Relaxed structures from a DFT study of TaN (P-62m)

They can include metastable forms and reference structures, such as a clean host or a free molecule. Learned potentials proposed many of the starting structures, and made any amorphous part.

A crystal (TaN), relaxed in rev-vdW-DF2:
{"group": "P-62m", "cell": {"a": 5.21, "c": 2.913}, "sites": [["N", "3f", 0, 0.3927, 0], ["Ta", "1a", 0, 0, 0], ["Ta", "2d", "1/3", "2/3", 0.5]]}

A crystal (1 N and 1 Ta atoms), relaxed in rev-vdW-DF2:
2
Lattice="2.94 0 0 -1.47 2.5461 0 0 0 2.8899" pbc="T T T"
N 1.47 0.849 0
Ta 0 0 1.445
